Relaxed structures: P-62m CaAgP(10-10) on Fm-3m PbSe(100)

3 cells of CaAgP(10-10) on 5 of PbSe(100), with [0001] along [011]; the film is strained by +4.1% and +3.4% in the plane and −2.4% along its normal. The learned potential PET-MAD placed the film on the substrate, for up to three pairs of terminations. DFT then relaxed up to 6 Å on each side of the interface, with the rest of the substrate held and the rest of the film rigid, and the same atoms of each slab alone.

The strained slab of P-62m CaAgP(10-10) alone (36 Ag, 36 Ca and 36 P atoms), relaxed in r2SCAN+rVV10:
108
Lattice="4.3452 0 0 0 21.726 0 0 0 35.84" pbc="T T F"
Ag 4.318 6.934 7.006
Ag 4.318 14.177 7.006
Ag 4.32 21.419 7.006
P 4.319 4.48 7.231
P 4.317 11.722 7.231
P 4.321 18.964 7.231
Ca 2.146 2.621 7.469
Ca 2.145 9.863 7.469
Ca 2.148 17.105 7.469
Ca 2.146 5.914 8.714
Ca 2.145 13.156 8.714
Ca 2.148 20.398 8.714
P 4.32 1.038 9.082
P 4.319 8.28 9.082
P 4.32 15.523 9.082
Ag 4.319 3.677 9.675
Ag 4.319 10.919 9.676
Ag 4.321 18.161 9.676
Ca 2.148 1.63 11.07
Ag 4.317 6.447 11.125
Ca 2.147 8.872 11.07
Ag 4.318 13.689 11.125
Ca 2.148 16.114 11.07
Ag 4.32 20.931 11.125
P 2.15 4.548 11.183
P 2.149 11.79 11.183
P 2.149 19.032 11.183
Ag 4.322 3.728 12.584
Ag 4.322 10.969 12.584
Ag 4.322 18.212 12.584
P 4.321 0.998 13.081
P 4.321 8.24 13.081
P 4.321 15.482 13.081
Ca 2.149 6.124 13.558
Ca 2.149 13.366 13.558
Ca 2.149 20.608 13.558
Ca 2.149 2.505 14.581
Ca 2.149 9.747 14.581
Ca 2.149 16.989 14.581
P 4.321 4.617 15.062
P 4.321 11.859 15.062
P 4.321 19.101 15.062
Ag 4.321 0.105 15.555
Ag 4.321 7.347 15.555
Ag 4.321 14.589 15.555
P 2.147 0.963 17.031
Ag 4.32 2.807 17.031
Ca 2.148 5.247 17.032
P 2.147 8.205 17.031
Ag 4.32 10.049 17.031
Ca 2.148 12.489 17.032
P 2.147 15.447 17.031
Ag 4.32 17.291 17.031
Ca 2.148 19.731 17.032
Ag 4.322 0.107 18.507
Ag 4.322 7.348 18.507
Ag 4.322 14.591 18.507
P 4.321 4.619 19.004
P 4.321 11.861 19.004
P 4.321 19.103 19.004
Ca 2.149 2.503 19.482
Ca 2.149 9.745 19.482
Ca 2.149 16.987 19.482
Ca 2.149 6.126 20.504
Ca 2.149 13.368 20.504
Ca 2.149 20.61 20.504
P 4.321 0.996 20.985
P 4.321 8.238 20.985
P 4.321 15.48 20.985
Ag 4.321 3.726 21.478
Ag 4.321 10.968 21.478
Ag 4.321 18.21 21.478
Ca 2.148 1.626 22.955
P 2.147 4.584 22.954
Ag 4.32 6.428 22.954
Ca 2.148 8.868 22.955
P 2.147 11.826 22.954
Ag 4.32 13.67 22.954
Ca 2.148 16.11 22.955
P 2.147 19.068 22.954
Ag 4.32 20.912 22.954
Ag 4.322 3.728 24.43
Ag 4.322 10.969 24.43
Ag 4.322 18.212 24.43
P 4.319 0.99 24.882
P 4.319 8.232 24.882
P 4.319 15.474 24.882
Ca 2.149 6.156 25.398
Ca 2.149 13.398 25.398
Ca 2.149 20.64 25.398
Ca 2.147 2.457 26.379
Ca 2.147 9.699 26.379
Ca 2.147 16.941 26.379
P 4.319 4.611 27.035
P 4.319 11.853 27.035
P 4.319 19.095 27.035
Ag 4.322 0.043 27.368
Ag 4.322 7.284 27.368
Ag 4.322 14.527 27.368
Ag 4.318 2.518 28.634
Ag 4.318 9.76 28.634
Ag 4.318 17.002 28.634
P 2.151 0.933 28.756
Ca 2.145 5.365 28.802
P 2.151 8.175 28.756
Ca 2.145 12.607 28.802
P 2.151 15.417 28.756
Ca 2.145 19.849 28.802

The interface (36 Ag, 36 Ca, 36 P, 40 Pb and 40 Se atoms), relaxed in r2SCAN+rVV10:
188
Lattice="4.3452 0 0 0 21.726 0 0 0 60.48" pbc="T T F"
Se 4.343 4.338 7.237
Se 4.343 8.683 7.237
Se 4.343 13.028 7.237
Se 4.343 17.373 7.237
Se 4.343 21.718 7.237
Pb 2.167 2.171 7.258
Pb 2.167 6.516 7.258
Pb 2.167 10.861 7.258
Pb 2.167 15.206 7.258
Pb 2.167 19.552 7.258
Pb 4.342 0 10.135
Se 2.168 2.169 10.142
Pb 4.342 4.345 10.135
Se 2.168 6.514 10.142
Pb 4.342 8.69 10.135
Se 2.168 10.859 10.142
Pb 4.342 13.035 10.135
Se 2.168 15.204 10.142
Pb 4.342 17.381 10.135
Se 2.168 19.55 10.142
Se 0 0 13.344
Pb 2.173 2.173 13.344
Se 0 4.345 13.344
Pb 2.173 6.518 13.344
Se 0 8.69 13.344
Pb 2.173 10.863 13.344
Se 0 13.036 13.344
Pb 2.173 15.208 13.344
Se 0 17.381 13.344
Pb 2.173 19.553 13.344
Pb 0 0 16.416
Se 2.173 2.173 16.416
Pb 0 4.345 16.416
Se 2.173 6.518 16.416
Pb 0 8.69 16.416
Se 2.173 10.863 16.416
Pb 0 13.036 16.416
Se 2.173 15.208 16.416
Pb 0 17.381 16.416
Se 2.173 19.553 16.416
Se 0 0 19.489
Pb 2.173 2.173 19.489
Se 0 4.345 19.489
Pb 2.173 6.518 19.489
Se 0 8.69 19.489
Pb 2.173 10.863 19.489
Se 0 13.036 19.489
Pb 2.173 15.208 19.489
Se 0 17.381 19.489
Pb 2.173 19.553 19.489
Pb 0 0 22.562
Se 2.173 2.173 22.562
Pb 0 4.345 22.562
Se 2.173 6.518 22.562
Pb 0 8.69 22.562
Se 2.173 10.863 22.562
Pb 0 13.036 22.562
Se 2.173 15.208 22.562
Pb 0 17.381 22.562
Se 2.173 19.553 22.562
Se 0.003 0.025 25.619
Se 0.001 4.334 25.598
Pb 2.173 6.429 25.595
Se 0.002 13.026 25.558
Pb 2.179 15.082 25.59
Se 0.005 17.37 25.553
Pb 2.173 2.168 25.708
Se 0.001 8.73 25.659
Pb 2.174 10.896 25.698
Pb 2.179 19.666 25.715
Pb 0.034 17.205 28.275
Se 2.166 6.659 28.55
Pb 0.002 8.624 28.513
Se 2.18 15.208 28.693
Se 2.176 19.319 28.772
Pb 0 4.736 28.911
Pb 0.004 13.084 28.924
Se 2.165 10.812 29.026
Pb 0.006 21.442 29.095
Se 2.153 2.264 29.395
Ca 4.319 10.489 31.325
Ca 4.272 17.942 31.383
Ca 4.316 2.873 31.489
Ag 2.155 7.571 31.5
Ag 2.125 15.107 31.499
P 4.322 5.835 31.553
Ag 2.145 0.555 31.676
P 4.317 13.319 31.657
P 4.311 20.726 31.729
Ag 2.147 5.092 32.865
Ag 2.144 12.524 32.88
Ag 2.127 19.773 32.984
P 2.146 9.701 33.202
P 2.12 17.089 33.225
P 2.143 2.5 33.465
Ca 4.321 7.587 33.81
Ca 4.306 14.952 33.891
Ca 4.313 0.475 34.079
Ca 4.315 11.275 34.826
Ca 4.316 4.072 34.876
Ca 4.306 18.549 34.9
P 2.144 6.152 35.372
P 2.14 13.403 35.374
P 2.139 20.62 35.443
Ag 2.146 8.872 35.812
Ag 2.14 1.706 35.941
Ag 2.135 16.144 35.865
P 4.313 2.505 37.346
Ag 2.14 4.349 37.346
Ca 4.313 6.789 37.347
P 4.313 9.747 37.346
Ag 2.14 11.591 37.346
Ca 4.313 14.031 37.347
P 4.313 16.989 37.346
Ag 2.14 18.833 37.346
Ca 4.313 21.273 37.347
Ag 2.142 1.649 38.823
Ag 2.142 8.891 38.823
Ag 2.142 16.133 38.823
P 2.141 6.161 39.319
P 2.141 13.403 39.319
P 2.141 20.645 39.319
Ca 4.314 4.045 39.797
Ca 4.314 11.287 39.797
Ca 4.314 18.529 39.797
Ca 4.314 0.426 40.819
Ca 4.314 7.668 40.819
Ca 4.314 14.91 40.819
P 2.141 2.538 41.3
P 2.141 9.78 41.3
P 2.141 17.022 41.3
Ag 2.141 5.268 41.793
Ag 2.141 12.51 41.793
Ag 2.141 19.752 41.793
Ag 2.14 0.728 43.269
Ca 4.313 3.168 43.27
P 4.313 6.126 43.269
Ag 2.14 7.97 43.269
Ca 4.313 10.41 43.27
P 4.313 13.368 43.269
Ag 2.14 15.212 43.269
Ca 4.313 17.652 43.27
P 4.313 20.61 43.269
Ag 2.142 5.27 44.746
Ag 2.142 12.512 44.746
Ag 2.142 19.754 44.746
P 2.141 2.54 45.242
P 2.141 9.782 45.242
P 2.141 17.024 45.242
Ca 4.314 0.424 45.72
Ca 4.314 7.666 45.72
Ca 4.314 14.908 45.72
Ca 4.314 4.047 46.742
Ca 4.314 11.289 46.742
Ca 4.314 18.531 46.742
P 2.141 6.159 47.223
P 2.141 13.401 47.223
P 2.141 20.643 47.223
Ag 2.141 1.647 47.716
Ag 2.141 8.889 47.716
Ag 2.141 16.131 47.716
P 4.315 2.469 49.103
P 4.315 9.711 49.103
P 4.315 16.953 49.103
Ag 2.139 4.357 49.183
Ca 4.312 6.79 49.218
Ag 2.139 11.599 49.183
Ca 4.312 14.032 49.218
Ag 2.139 18.841 49.183
Ca 4.312 21.274 49.218
Ag 2.139 1.624 50.614
Ag 2.139 8.867 50.614
Ag 2.139 16.108 50.614
P 2.14 6.201 51.19
P 2.14 13.443 51.19
P 2.14 20.685 51.19
Ca 4.312 3.827 51.577
Ca 4.312 11.069 51.577
Ca 4.312 18.311 51.577
Ca 4.313 0.539 52.8
Ca 4.313 7.781 52.8
Ca 4.313 15.023 52.8
P 2.137 2.375 53.085
P 2.137 9.617 53.085
P 2.137 16.859 53.085
Ag 2.139 4.833 53.266
Ag 2.139 12.075 53.266
Ag 2.139 19.317 53.266

The strained slab of P-62m CaAgP(10-10) alone (36 Ag, 36 Ca and 36 P atoms), relaxed in r2SCAN+rVV10:
108
Lattice="4.3452 0 0 0 21.726 0 0 0 35.84" pbc="T T F"
Ca 4.313 3.248 7.014
Ca 4.313 10.49 7.014
Ca 4.313 17.732 7.014
P 4.314 6.046 7.077
P 4.314 13.288 7.077
P 4.314 20.53 7.077
Ag 2.14 0.39 7.206
Ag 2.14 7.632 7.206
Ag 2.14 14.874 7.206
Ag 2.142 5.167 8.468
Ag 2.142 12.409 8.468
Ag 2.142 19.651 8.468
P 2.141 2.52 8.809
P 2.141 9.762 8.809
P 2.141 17.004 8.809
Ca 4.314 0.361 9.43
Ca 4.314 7.603 9.43
Ca 4.314 14.845 9.43
Ca 4.314 4.053 10.423
Ca 4.314 11.295 10.423
Ca 4.314 18.537 10.423
P 2.142 6.139 10.953
P 2.142 13.381 10.953
P 2.142 20.623 10.953
Ag 2.142 1.627 11.409
Ag 2.142 8.868 11.409
Ag 2.142 16.11 11.409
P 4.314 2.486 12.882
Ag 2.142 4.331 12.882
Ca 4.315 6.77 12.883
P 4.314 9.729 12.882
Ag 2.142 11.573 12.882
Ca 4.315 14.012 12.883
P 4.314 16.971 12.882
Ag 2.142 18.815 12.882
Ca 4.315 21.254 12.883
Ag 2.144 1.63 14.359
Ag 2.144 8.872 14.359
Ag 2.144 16.114 14.359
P 2.142 6.143 14.855
P 2.142 13.385 14.855
P 2.142 20.627 14.855
Ca 4.316 4.027 15.333
Ca 4.316 11.268 15.333
Ca 4.316 18.511 15.333
Ca 4.315 0.408 16.355
Ca 4.315 7.65 16.355
Ca 4.315 14.892 16.355
P 2.143 2.52 16.836
P 2.143 9.762 16.836
P 2.143 17.004 16.836
Ag 2.142 5.25 17.329
Ag 2.142 12.492 17.329
Ag 2.142 19.734 17.329
Ag 2.142 0.71 18.805
Ca 4.315 3.149 18.806
P 4.314 6.107 18.805
Ag 2.142 7.952 18.805
Ca 4.315 10.391 18.806
P 4.314 13.35 18.805
Ag 2.142 15.194 18.805
Ca 4.315 17.633 18.806
P 4.314 20.591 18.805
Ag 2.144 5.251 20.282
Ag 2.144 12.493 20.282
Ag 2.144 19.735 20.282
P 2.142 2.522 20.778
P 2.142 9.764 20.778
P 2.142 17.006 20.778
Ca 4.316 0.405 21.256
Ca 4.316 7.647 21.256
Ca 4.316 14.889 21.256
Ca 4.315 4.029 22.278
Ca 4.315 11.271 22.278
Ca 4.315 18.513 22.278
P 2.143 6.141 22.759
P 2.143 13.383 22.759
P 2.143 20.625 22.759
Ag 2.142 1.629 23.252
Ag 2.142 8.871 23.252
Ag 2.142 16.113 23.252
P 4.316 2.45 24.638
P 4.316 9.692 24.638
P 4.316 16.934 24.638
Ag 2.141 4.338 24.719
Ag 2.141 11.58 24.719
Ag 2.141 18.822 24.719
Ca 4.314 6.772 24.754
Ca 4.314 14.014 24.754
Ca 4.314 21.256 24.754
Ag 2.14 1.606 26.15
Ag 2.14 8.848 26.15
Ag 2.14 16.09 26.15
P 2.141 6.183 26.726
P 2.141 13.424 26.726
P 2.141 20.666 26.726
Ca 4.314 3.809 27.112
Ca 4.314 11.051 27.112
Ca 4.314 18.293 27.112
Ca 4.315 0.521 28.335
Ca 4.315 7.763 28.335
Ca 4.315 15.005 28.335
P 2.139 2.357 28.621
P 2.139 9.598 28.621
P 2.139 16.84 28.621
Ag 2.14 4.814 28.802
Ag 2.14 12.056 28.802
Ag 2.14 19.299 28.802

The interface (36 Ag, 36 Ca, 36 P, 40 Pb and 40 Se atoms), relaxed in r2SCAN+rVV10:
188
Lattice="4.3452 0 0 0 21.726 0 0 0 60.48" pbc="T T F"
Pb 2.167 2.171 6.994
Se 4.343 4.338 6.973
Pb 2.167 6.516 6.994
Se 4.343 8.683 6.973
Pb 2.167 10.861 6.994
Se 4.343 13.028 6.973
Pb 2.167 15.206 6.994
Se 4.343 17.373 6.973
Pb 2.167 19.552 6.994
Se 4.343 21.718 6.973
Pb 4.342 0 9.871
Se 2.168 2.169 9.878
Pb 4.342 4.345 9.871
Se 2.168 6.514 9.878
Pb 4.342 8.69 9.871
Se 2.168 10.859 9.878
Pb 4.342 13.035 9.871
Se 2.168 15.204 9.878
Pb 4.342 17.381 9.871
Se 2.168 19.55 9.878
Se 0 0 13.08
Pb 2.173 2.173 13.08
Se 0 4.345 13.08
Pb 2.173 6.518 13.08
Se 0 8.69 13.08
Pb 2.173 10.863 13.08
Se 0 13.036 13.08
Pb 2.173 15.208 13.08
Se 0 17.381 13.08
Pb 2.173 19.553 13.08
Pb 0 0 16.152
Se 2.173 2.173 16.152
Pb 0 4.345 16.152
Se 2.173 6.518 16.152
Pb 0 8.69 16.152
Se 2.173 10.863 16.152
Pb 0 13.036 16.152
Se 2.173 15.208 16.152
Pb 0 17.381 16.152
Se 2.173 19.553 16.152
Se 0 0 19.225
Pb 2.173 2.173 19.225
Se 0 4.345 19.225
Pb 2.173 6.518 19.225
Se 0 8.69 19.225
Pb 2.173 10.863 19.225
Se 0 13.036 19.225
Pb 2.173 15.208 19.225
Se 0 17.381 19.225
Pb 2.173 19.553 19.225
Pb 0 0 22.297
Se 2.173 2.173 22.297
Pb 0 4.345 22.297
Se 2.173 6.518 22.297
Pb 0 8.69 22.297
Se 2.173 10.863 22.297
Pb 0 13.036 22.297
Se 2.173 15.208 22.297
Pb 0 17.381 22.297
Se 2.173 19.553 22.297
Pb 2.187 2.317 25.333
Se 0.014 8.685 25.332
Pb 2.187 15.251 25.339
Se 0.014 17.395 25.336
Se 0.014 21.682 25.337
Se 0.014 4.357 25.406
Pb 2.189 10.778 25.418
Pb 2.186 19.46 25.355
Pb 2.187 6.497 25.476
Se 0.016 13.058 25.484
Pb 0.03 21.636 28.114
Se 2.2 2.179 28.288
Pb 0.028 12.9 28.33
Se 2.197 15.328 28.29
Se 2.196 10.954 28.388
Se 2.192 6.529 28.524
Pb 0.037 8.735 28.526
Pb 0.034 17.36 28.809
Se 2.196 19.776 28.837
Pb 0.031 3.922 29.112
Ca 2.216 0.51 30.788
Ca 2.223 14.902 31.024
Ca 2.224 7.471 31.134
P 0.045 2.284 31.524
P 0.053 9.328 31.486
P 0.051 16.744 31.546
Ag 0.055 11.932 32.049
Ag 0.056 19.349 32.064
Ag 0.051 4.81 32.209
Ca 2.227 10.124 33.328
P 2.228 13.079 33.288
P 2.227 20.434 33.274
Ag 0.051 0.401 33.384
Ca 2.223 2.876 33.387
Ag 0.054 14.894 33.447
Ca 2.227 17.487 33.363
P 2.226 5.811 33.451
Ag 0.055 7.645 33.479
Ag 0.056 12.237 34.913
Ag 0.058 19.515 34.928
Ag 0.056 4.972 34.997
P 0.054 2.241 35.405
P 0.056 9.503 35.399
P 0.056 16.747 35.387
Ca 2.227 0.144 35.833
Ca 2.228 14.626 35.825
Ca 2.228 7.396 35.876
Ca 2.228 3.752 36.889
Ca 2.228 10.994 36.889
Ca 2.228 18.235 36.889
P 0.056 5.864 37.37
P 0.056 13.105 37.37
P 0.056 20.348 37.37
Ag 0.055 1.351 37.863
Ag 0.055 8.594 37.863
Ag 0.055 15.835 37.863
P 2.227 2.209 39.339
Ag 0.055 4.054 39.339
Ca 2.228 6.493 39.34
P 2.227 9.451 39.339
Ag 0.055 11.296 39.339
Ca 2.228 13.735 39.34
P 2.227 16.693 39.339
Ag 0.055 18.538 39.339
Ca 2.228 20.977 39.34
Ag 0.057 1.353 40.816
Ag 0.057 8.595 40.816
Ag 0.057 15.837 40.816
P 0.055 5.865 41.312
P 0.055 13.107 41.312
P 0.055 20.349 41.312
Ca 2.229 3.749 41.79
Ca 2.229 10.991 41.79
Ca 2.229 18.233 41.79
Ca 2.228 0.131 42.812
Ca 2.228 7.373 42.812
Ca 2.228 14.614 42.812
P 0.056 2.243 43.293
P 0.056 9.485 43.293
P 0.056 16.727 43.293
Ag 0.055 4.973 43.786
Ag 0.055 12.214 43.786
Ag 0.055 19.456 43.786
Ag 0.055 0.433 45.262
Ca 2.228 2.872 45.263
P 2.227 5.83 45.262
Ag 0.055 7.675 45.262
Ca 2.228 10.114 45.263
P 2.227 13.072 45.262
Ag 0.055 14.917 45.262
Ca 2.228 17.356 45.263
P 2.227 20.314 45.262
Ag 0.057 4.974 46.739
Ag 0.057 12.216 46.739
Ag 0.057 19.458 46.739
P 0.055 2.244 47.235
P 0.055 9.486 47.235
P 0.055 16.728 47.235
Ca 2.229 0.128 47.713
Ca 2.229 7.37 47.713
Ca 2.229 14.612 47.713
Ca 2.228 3.752 48.735
Ca 2.228 10.994 48.735
Ca 2.228 18.235 48.735
P 0.054 5.864 49.182
P 0.054 13.106 49.182
P 0.054 20.348 49.182
Ag 0.054 1.364 49.657
Ag 0.054 8.606 49.657
Ag 0.054 15.848 49.657
Ag 0.049 4.02 51.139
Ag 0.049 11.262 51.139
Ag 0.049 18.504 51.139
Ca 2.223 6.48 51.222
Ca 2.223 13.722 51.222
Ca 2.223 20.964 51.222
P 2.229 2.219 51.281
P 2.229 9.461 51.281
P 2.229 16.703 51.281
Ag 0.049 1.034 52.472
Ag 0.049 8.276 52.472
Ag 0.049 15.518 52.472
P 0.051 5.753 53.119
P 0.051 12.995 53.119
P 0.051 20.237 53.119
Ca 2.224 4.042 53.55
Ca 2.224 11.284 53.55
Ca 2.224 18.526 53.55

The strained slab of P-62m CaAgP(10-10) alone (36 Ag, 36 Ca and 36 P atoms), relaxed in r2SCAN+rVV10:
108
Lattice="4.3452 0 0 0 21.726 0 0 0 35.84" pbc="T T F"
Ca 2.239 0.454 6.65
Ca 2.239 7.696 6.65
Ca 2.239 14.938 6.65
P 0.066 2.158 7.092
P 0.066 9.4 7.092
P 0.066 16.642 7.092
Ag 0.064 4.698 7.755
Ag 0.064 11.94 7.755
Ag 0.064 19.182 7.755
P 2.241 5.876 8.911
P 2.241 13.118 8.911
P 2.241 20.36 8.911
Ca 2.238 2.905 8.987
Ca 2.238 10.147 8.987
Ca 2.238 17.389 8.987
Ag 0.065 0.436 9.055
Ag 0.065 7.678 9.055
Ag 0.065 14.92 9.055
Ag 0.068 5.03 10.559
Ag 0.068 12.272 10.559
Ag 0.068 19.514 10.559
P 0.068 2.275 11.033
P 0.068 9.517 11.033
P 0.068 16.759 11.033
Ca 2.241 0.161 11.46
Ca 2.241 7.403 11.46
Ca 2.241 14.645 11.46
Ca 2.242 3.769 12.507
Ca 2.242 11.011 12.507
Ca 2.242 18.253 12.507
P 0.069 5.881 12.988
P 0.069 13.123 12.988
P 0.069 20.365 12.988
Ag 0.069 1.369 13.481
Ag 0.069 8.611 13.481
Ag 0.069 15.853 13.481
P 2.24 2.226 14.957
Ag 0.068 4.071 14.958
Ca 2.241 6.51 14.959
P 2.24 9.468 14.957
Ag 0.068 11.313 14.958
Ca 2.241 13.752 14.959
P 2.24 16.71 14.957
Ag 0.068 18.555 14.958
Ca 2.241 20.994 14.959
Ag 0.07 1.37 16.434
Ag 0.07 8.612 16.434
Ag 0.07 15.854 16.434
P 0.069 5.883 16.93
P 0.069 13.125 16.93
P 0.069 20.367 16.93
Ca 2.242 3.766 17.408
Ca 2.242 11.008 17.408
Ca 2.242 18.25 17.408
Ca 2.242 0.148 18.43
Ca 2.242 7.39 18.43
Ca 2.242 14.632 18.43
P 0.069 2.26 18.911
P 0.069 9.502 18.911
P 0.069 16.744 18.911
Ag 0.069 4.99 19.404
Ag 0.069 12.232 19.404
Ag 0.069 19.474 19.404
Ag 0.068 0.45 20.881
Ca 2.241 2.889 20.882
P 2.24 5.847 20.881
Ag 0.068 7.692 20.881
Ca 2.241 10.131 20.882
P 2.24 13.089 20.881
Ag 0.068 14.934 20.881
Ca 2.241 17.373 20.882
P 2.24 20.331 20.881
Ag 0.07 4.991 22.357
Ag 0.07 12.233 22.357
Ag 0.07 19.475 22.357
P 0.069 2.262 22.854
P 0.069 9.504 22.854
P 0.069 16.746 22.854
Ca 2.242 0.145 23.331
Ca 2.242 7.387 23.331
Ca 2.242 14.629 23.331
Ca 2.242 3.769 24.354
Ca 2.242 11.011 24.354
Ca 2.242 18.253 24.354
P 0.068 5.881 24.8
P 0.068 13.123 24.8
P 0.068 20.365 24.8
Ag 0.067 1.381 25.276
Ag 0.067 8.623 25.276
Ag 0.067 15.865 25.276
Ag 0.062 4.037 26.758
Ca 2.236 6.497 26.84
Ag 0.062 11.279 26.758
Ca 2.236 13.739 26.84
Ag 0.062 18.521 26.758
Ca 2.236 20.981 26.84
P 2.242 2.237 26.899
P 2.242 9.479 26.899
P 2.242 16.721 26.899
Ag 0.062 1.051 28.09
Ag 0.062 8.293 28.09
Ag 0.062 15.535 28.09
P 0.065 5.771 28.737
P 0.065 13.013 28.737
P 0.065 20.255 28.737
Ca 2.237 4.059 29.168
Ca 2.237 11.301 29.168
Ca 2.237 18.543 29.168
